Relaxed surfaces of Ni5Co3 (P-6m2)

Miller indices refer to the conventional cell with roughly a = 4.9 Å, c = 4.0 Å. A slab's termination, or an adsorbate's site, needn't be the most stable one. Unless it was free, the lattice is the bulk crystal's, which may come from another functional.

A (0001) slab (9 Co and 15 Ni atoms, net moment 28 μB), relaxed in r2SCAN with the first 12 atoms held:
24
Lattice="4.9336 0 0 -2.4668 4.2727 0 0 0 24.0584" pbc="T T F"
Ni 0 0 5.774
Co 2.467 0.013 5.808
Co 1.244 2.13 5.808
Co 3.689 2.13 5.808
Ni 1.226 0.708 7.757
Ni 3.708 0.708 7.757
Ni 0 2.848 7.767
Ni 2.467 2.857 7.757
Ni 0 0 9.775
Co 2.467 0.003 9.775
Co 1.236 2.135 9.775
Co 3.698 2.135 9.775
Ni 1.229 0.71 11.782
Ni 3.704 0.71 11.782
Ni 0 2.848 11.79
Ni 2.467 2.853 11.782
Ni 0 0 13.788
Co 2.467 0.006 13.798
Co 1.239 2.133 13.798
Co 3.695 2.133 13.798
Ni 1.241 0.717 15.774
Ni 3.693 0.717 15.774
Ni 0 2.848 15.773
Ni 2.467 2.84 15.774

A (0001) slab with H2O added as an adsorbate (27 Co, 2 H, 45 Ni and 1 O atoms, net moment 85.3 μB), relaxed in r2SCAN with the first 36 atoms held:
75
Lattice="0 8.5453 0 -7.4005 4.2727 0 0 0 24.0584" pbc="T T F"
Ni -1.241 0.717 5.786
Ni -4.934 2.848 5.786
Ni -2.467 2.839 5.786
Ni 0 2.848 5.786
Ni -6.159 4.989 5.786
Ni -3.708 4.989 5.786
Ni -1.226 4.989 5.786
Ni -4.934 7.112 5.786
Ni -2.467 7.121 5.786
Ni 0 7.112 5.786
Ni -6.175 9.262 5.786
Ni -3.692 9.262 5.786
Ni 0 0 7.772
Co -3.696 2.134 7.761
Co -1.238 2.134 7.761
Co -4.934 4.278 7.761
Ni -2.467 4.273 7.772
Co 0 4.278 7.761
Co -6.162 6.406 7.761
Co -3.705 6.406 7.761
Co -1.229 6.406 7.761
Ni -4.934 8.545 7.772
Co -2.467 8.551 7.761
Co -6.172 10.679 7.761
Ni -1.23 0.71 9.775
Ni -4.934 2.848 9.775
Ni 0 2.848 9.775
Ni -2.467 2.852 9.775
Ni -6.17 4.983 9.775
Ni -3.697 4.983 9.775
Ni -1.236 4.983 9.775
Ni -4.934 7.125 9.775
Ni -2.467 7.121 9.775
Ni 0 7.125 9.775
Ni -6.164 9.256 9.775
Ni -3.703 9.256 9.775
Co -3.699 2.139 11.791
Co -1.238 2.133 11.781
Co -4.931 4.272 11.787
Ni -2.462 4.279 11.778
Co -6.164 6.404 11.781
Co -3.705 6.41 11.787
Co -1.226 6.409 11.795
Co -2.469 8.55 11.78
Ni 0 8.537 11.788
Co -7.397 8.551 11.789
Ni -4.939 8.552 11.784
Co -6.171 10.68 11.799
Ni -2.464 2.862 13.79
Ni -6.168 4.974 13.787
Ni -3.695 4.975 13.787
Ni -1.243 4.972 13.802
Ni -7.397 7.116 13.775
Ni -4.938 7.131 13.791
Ni -2.462 7.128 13.789
Ni -3.697 9.248 13.789
Ni -1.231 9.245 13.787
Ni -6.158 9.264 13.83
Ni -7.39 11.378 13.834
Ni -4.952 11.391 13.814
Co -1.247 2.12 15.739
Co -0.007 4.254 15.742
Co -6.158 6.399 15.742
Co -3.711 6.384 15.748
Co -3.675 10.658 15.734
Ni -0.002 0.012 15.755
Ni -2.482 4.249 15.79
Co -4.935 4.288 15.785
Co -1.247 6.397 15.764
Ni -4.903 8.511 15.767
Co -2.459 8.539 15.799
Co -6.159 10.674 15.924
O -6.182 10.613 18.082
H -5.45 10.022 18.308
H -5.905 11.497 18.359

A (0001) slab with H2O added as an adsorbate (27 Co, 2 H, 45 Ni and 1 O atoms, net moment 85.2 μB), relaxed in r2SCAN with the first 36 atoms held:
75
Lattice="0 8.5453 0 -7.4005 4.2727 0 0 0 24.0584" pbc="T T F"
Ni 0 0 5.774
Co -3.689 2.13 5.808
Co -1.244 2.13 5.808
Co -4.934 4.285 5.808
Ni -2.467 4.273 5.774
Co 0 4.285 5.808
Co -6.156 6.403 5.808
Co -3.711 6.403 5.808
Co -1.222 6.403 5.808
Ni -4.934 8.545 5.774
Co -2.467 8.558 5.808
Co -6.178 10.675 5.808
Ni -1.226 0.708 7.757
Ni -4.934 2.848 7.767
Ni 0 2.848 7.767
Ni -2.467 2.857 7.757
Ni -6.174 4.981 7.757
Ni -3.693 4.981 7.757
Ni -1.241 4.981 7.757
Ni -4.934 7.129 7.757
Ni -2.467 7.121 7.767
Ni 0 7.129 7.757
Ni -6.16 9.253 7.757
Ni -3.708 9.253 7.757
Ni 0 0 9.775
Co -3.698 2.135 9.775
Co -1.236 2.135 9.775
Co -4.934 4.275 9.775
Ni -2.467 4.273 9.775
Co 0 4.275 9.775
Co -6.165 6.408 9.775
Co -3.702 6.408 9.775
Co -1.231 6.408 9.775
Ni -4.934 8.545 9.775
Co -2.467 8.548 9.775
Co -6.169 10.68 9.775
Ni -1.23 0.717 11.785
Ni -4.935 2.851 11.791
Ni -2.464 2.855 11.786
Ni 0 2.852 11.795
Ni -6.171 4.989 11.785
Ni -3.693 4.984 11.784
Ni -1.234 4.983 11.786
Ni -4.936 7.127 11.786
Ni -2.466 7.124 11.791
Ni 0 7.13 11.784
Ni -6.166 9.256 11.786
Ni -3.707 9.257 11.784
Ni 0 0.007 13.782
Co -3.695 2.138 13.794
Co -1.227 2.147 13.815
Co -4.932 4.286 13.794
Ni -2.465 4.279 13.789
Co 0 4.27 13.821
Co -6.173 6.419 13.815
Co -3.706 6.411 13.794
Co -1.226 6.411 13.798
Ni -4.935 8.552 13.789
Co -2.468 8.559 13.794
Co -6.175 10.683 13.798
Ni -2.487 2.849 15.763
Ni -4.933 2.858 15.773
Ni -6.151 4.979 15.759
Ni -3.709 4.997 15.776
Ni -1.237 5.013 15.772
Ni -4.914 7.122 15.763
Ni -2.468 7.13 15.773
Ni 0 7.122 15.776
Ni -6.164 9.285 15.772
Ni -3.691 9.27 15.776
Ni -1.249 9.251 15.759
Ni 0 2.857 15.872
O 0 2.776 18.038
H -0.769 2.228 18.247
H -6.632 6.501 18.247

A (0001) slab with H2O added as an adsorbate (27 Co, 2 H, 45 Ni and 1 O atoms, net moment 85.5 μB), relaxed in r2SCAN with the first 36 atoms held:
75
Lattice="0 8.5453 0 -7.4005 4.2727 0 0 0 24.0584" pbc="T T F"
Ni -1.241 0.717 5.786
Ni -4.934 2.848 5.786
Ni -2.467 2.839 5.786
Ni 0 2.848 5.786
Ni -6.159 4.989 5.786
Ni -3.708 4.989 5.786
Ni -1.226 4.989 5.786
Ni -4.934 7.112 5.786
Ni -2.467 7.121 5.786
Ni 0 7.112 5.786
Ni -6.175 9.262 5.786
Ni -3.692 9.262 5.786
Ni 0 0 7.772
Co -3.696 2.134 7.761
Co -1.238 2.134 7.761
Co -4.934 4.278 7.761
Ni -2.467 4.273 7.772
Co 0 4.278 7.761
Co -6.162 6.406 7.761
Co -3.705 6.406 7.761
Co -1.229 6.406 7.761
Ni -4.934 8.545 7.772
Co -2.467 8.551 7.761
Co -6.172 10.679 7.761
Ni -1.23 0.71 9.775
Ni -4.934 2.848 9.775
Ni 0 2.848 9.775
Ni -2.467 2.852 9.775
Ni -6.17 4.983 9.775
Ni -3.697 4.983 9.775
Ni -1.236 4.983 9.775
Ni -4.934 7.125 9.775
Ni -2.467 7.121 9.775
Ni 0 7.125 9.775
Ni -6.164 9.256 9.775
Ni -3.703 9.256 9.775
Co -1.237 2.129 11.789
Co -4.938 4.28 11.788
Ni -2.465 4.27 11.781
Co -6.164 6.403 11.784
Co -3.703 6.406 11.784
Co -1.227 6.408 11.784
Ni -4.931 8.544 11.781
Ni -0.001 8.545 11.798
Co -7.399 8.551 11.783
Co -2.461 8.552 11.79
Co -6.175 10.682 11.787
Co -3.698 10.679 11.779
Ni -1.217 0.703 13.837
Ni -4.932 2.848 13.776
Ni -2.481 2.855 13.788
Ni -6.199 4.977 13.83
Ni -3.699 4.988 13.796
Ni -1.242 4.984 13.789
Ni -7.399 7.118 13.775
Ni -4.939 7.127 13.786
Ni -2.464 7.119 13.781
Ni -0.014 7.151 13.83
Ni -6.168 9.255 13.794
Ni -3.712 9.263 13.79
Co -1.258 2.16 15.736
Co -4.944 4.291 15.735
Co -2.5 8.561 15.742
Co -6.183 10.674 15.732
Co -3.72 2.151 15.798
Ni -2.494 4.287 15.775
Co -0.019 4.287 15.752
Co -6.166 6.442 15.776
Co -3.72 6.416 15.755
Co -1.25 6.395 15.784
Ni -4.959 8.562 15.776
Ni -0.021 8.555 16.041
O -7.351 4.298 18.122
H -6.689 4.972 18.334
H -6.955 11.999 18.377

A (0001) slab with NH3 added as an adsorbate (27 Co, 3 H, 1 N and 45 Ni atoms, net moment 85.1 μB), relaxed in r2SCAN with the first 36 atoms held:
76
Lattice="0 8.5453 0 -7.4005 4.2727 0 0 0 24.0584" pbc="T T F"
Ni -1.241 0.717 5.786
Ni -4.934 2.848 5.786
Ni -2.467 2.839 5.786
Ni 0 2.848 5.786
Ni -6.159 4.989 5.786
Ni -3.708 4.989 5.786
Ni -1.226 4.989 5.786
Ni -4.934 7.112 5.786
Ni -2.467 7.121 5.786
Ni 0 7.112 5.786
Ni -6.175 9.262 5.786
Ni -3.692 9.262 5.786
Ni 0 0 7.772
Co -3.696 2.134 7.761
Co -1.238 2.134 7.761
Co -4.934 4.278 7.761
Ni -2.467 4.273 7.772
Co 0 4.278 7.761
Co -6.162 6.406 7.761
Co -3.705 6.406 7.761
Co -1.229 6.406 7.761
Ni -4.934 8.545 7.772
Co -2.467 8.551 7.761
Co -6.172 10.679 7.761
Ni -1.23 0.71 9.775
Ni -4.934 2.848 9.775
Ni 0 2.848 9.775
Ni -2.467 2.852 9.775
Ni -6.17 4.983 9.775
Ni -3.697 4.983 9.775
Ni -1.236 4.983 9.775
Ni -4.934 7.125 9.775
Ni -2.467 7.121 9.775
Ni 0 7.125 9.775
Ni -6.164 9.256 9.775
Ni -3.703 9.256 9.775
Co -1.233 2.14 11.787
Ni -7.397 4.275 11.785
Co -4.939 4.28 11.79
Ni -2.475 4.274 11.779
Co -0.003 4.272 11.791
Co -6.164 6.406 11.795
Co -3.709 6.411 11.786
Co -1.228 6.406 11.785
Ni -4.938 8.538 11.787
Co -2.466 8.551 11.784
Co -6.17 10.678 11.779
Co -3.697 10.677 11.786
Ni -1.221 0.718 13.787
Ni -2.457 2.863 13.787
Ni -6.166 5.003 13.827
Ni -3.685 4.988 13.79
Ni -1.24 4.98 13.79
Ni -7.384 7.108 13.816
Ni -4.944 7.12 13.83
Ni -2.472 7.122 13.776
Ni -6.156 9.265 13.789
Ni -3.702 9.252 13.792
Ni -7.387 11.405 13.786
Ni -4.94 11.392 13.781
Co -3.668 2.146 15.748
Co -4.902 4.282 15.734
Co -1.199 6.413 15.743
Co -7.384 8.586 15.731
Co -2.451 8.563 15.749
Co -1.241 2.135 15.784
Ni -7.395 4.273 15.759
Ni -2.433 4.284 15.789
Co -3.652 6.425 15.781
Ni -4.905 8.582 15.761
Co -6.145 10.698 15.806
Co -6.144 6.413 15.952
N -6.126 6.429 18.037
H -6.184 5.48 18.392
H -5.271 6.852 18.383
H -6.913 6.953 18.405

A (0001) slab with NH3 added as an adsorbate (27 Co, 3 H, 1 N and 45 Ni atoms, net moment 85.3 μB), relaxed in r2SCAN with the first 36 atoms held:
76
Lattice="0 8.5453 0 -7.4005 4.2727 0 0 0 24.0584" pbc="T T F"
Ni -1.241 0.717 5.786
Ni -4.934 2.848 5.786
Ni -2.467 2.839 5.786
Ni 0 2.848 5.786
Ni -6.159 4.989 5.786
Ni -3.708 4.989 5.786
Ni -1.226 4.989 5.786
Ni -4.934 7.112 5.786
Ni -2.467 7.121 5.786
Ni 0 7.112 5.786
Ni -6.175 9.262 5.786
Ni -3.692 9.262 5.786
Ni 0 0 7.772
Co -3.696 2.134 7.761
Co -1.238 2.134 7.761
Co -4.934 4.278 7.761
Ni -2.467 4.273 7.772
Co 0 4.278 7.761
Co -6.162 6.406 7.761
Co -3.705 6.406 7.761
Co -1.229 6.406 7.761
Ni -4.934 8.545 7.772
Co -2.467 8.551 7.761
Co -6.172 10.679 7.761
Ni -1.23 0.71 9.775
Ni -4.934 2.848 9.775
Ni 0 2.848 9.775
Ni -2.467 2.852 9.775
Ni -6.17 4.983 9.775
Ni -3.697 4.983 9.775
Ni -1.236 4.983 9.775
Ni -4.934 7.125 9.775
Ni -2.467 7.121 9.775
Ni 0 7.125 9.775
Ni -6.164 9.256 9.775
Ni -3.703 9.256 9.775
Ni 0 0 11.791
Co -3.694 2.133 11.78
Co -1.235 2.129 11.788
Co -4.939 4.278 11.788
Ni -2.467 4.273 11.782
Co 0 4.28 11.78
Co -6.165 6.402 11.788
Co -3.706 6.406 11.78
Co -1.226 6.411 11.788
Ni -4.934 8.545 11.782
Co -2.462 8.551 11.788
Co -6.174 10.684 11.788
Ni -1.201 0.694 13.833
Ni -4.92 2.84 13.779
Ni -2.474 2.847 13.788
Ni 0 2.865 13.779
Ni -6.199 4.966 13.833
Ni -3.698 4.991 13.788
Ni -1.229 4.979 13.788
Ni -4.926 7.12 13.788
Ni -2.481 7.113 13.779
Ni 0 7.158 13.833
Ni -6.172 9.252 13.788
Ni -3.703 9.264 13.788
Co -1.247 2.147 15.734
Co -4.918 4.279 15.734
Co -6.154 6.42 15.734
Co -1.236 6.392 15.734
Co -2.483 8.552 15.734
Co -6.164 10.665 15.734
Co -3.699 2.135 15.789
Ni -2.467 4.273 15.77
Co 0 4.275 15.789
Co -3.702 6.408 15.789
Ni -4.934 8.545 15.77
Ni 0 0 16.108
N 0 0 18.115
H -0.822 0.474 18.474
H -6.579 4.747 18.474
H 0 7.597 18.474

A (0001) slab with NH3 added as an adsorbate (27 Co, 3 H, 1 N and 45 Ni atoms, net moment 85.1 μB), relaxed in r2SCAN with the first 36 atoms held:
76
Lattice="0 8.5453 0 -7.4005 4.2727 0 0 0 24.0584" pbc="T T F"
Ni 0 0 5.774
Co -3.689 2.13 5.808
Co -1.244 2.13 5.808
Co -4.934 4.285 5.808
Ni -2.467 4.273 5.774
Co 0 4.285 5.808
Co -6.156 6.403 5.808
Co -3.711 6.403 5.808
Co -1.222 6.403 5.808
Ni -4.934 8.545 5.774
Co -2.467 8.558 5.808
Co -6.178 10.675 5.808
Ni -1.226 0.708 7.757
Ni -4.934 2.848 7.767
Ni 0 2.848 7.767
Ni -2.467 2.857 7.757
Ni -6.174 4.981 7.757
Ni -3.693 4.981 7.757
Ni -1.241 4.981 7.757
Ni -4.934 7.129 7.757
Ni -2.467 7.121 7.767
Ni 0 7.129 7.757
Ni -6.16 9.253 7.757
Ni -3.708 9.253 7.757
Ni 0 0 9.775
Co -3.698 2.135 9.775
Co -1.236 2.135 9.775
Co -4.934 4.275 9.775
Ni -2.467 4.273 9.775
Co 0 4.275 9.775
Co -6.165 6.408 9.775
Co -3.702 6.408 9.775
Co -1.231 6.408 9.775
Ni -4.934 8.545 9.775
Co -2.467 8.548 9.775
Co -6.169 10.68 9.775
Ni -1.231 0.714 11.786
Ni -4.934 2.848 11.791
Ni -2.464 2.85 11.786
Ni -0.001 2.848 11.795
Ni -6.171 4.987 11.786
Ni -3.694 4.98 11.784
Ni -1.234 4.98 11.786
Ni -4.938 7.123 11.785
Ni -2.467 7.121 11.791
Ni -0.001 7.129 11.784
Ni -6.168 9.253 11.785
Ni -3.708 9.253 11.784
Ni -0.001 0.002 13.785
Co -1.222 2.143 13.822
Co -4.934 4.281 13.794
Ni -2.466 4.271 13.784
Co -0.001 4.258 13.821
Co -6.18 6.415 13.822
Co -3.708 6.403 13.794
Co -1.226 6.405 13.794
Ni -4.937 8.543 13.784
Co -2.469 8.554 13.794
Co -6.176 10.677 13.794
Co -3.694 10.676 13.794
Ni -4.934 2.848 15.772
Ni -2.491 2.842 15.76
Ni -6.151 4.967 15.76
Ni -3.709 4.989 15.775
Ni -1.241 5.008 15.76
Ni -4.911 7.114 15.76
Ni -2.468 7.121 15.772
Ni -0.001 7.112 15.775
Ni -1.252 9.24 15.761
Ni -6.161 9.281 15.759
Ni -3.694 9.262 15.775
Ni 0 2.849 15.923
N -7.392 7.132 17.973
H -0.836 2.43 18.337
H -6.593 6.617 18.33
H -7.341 8.083 18.326
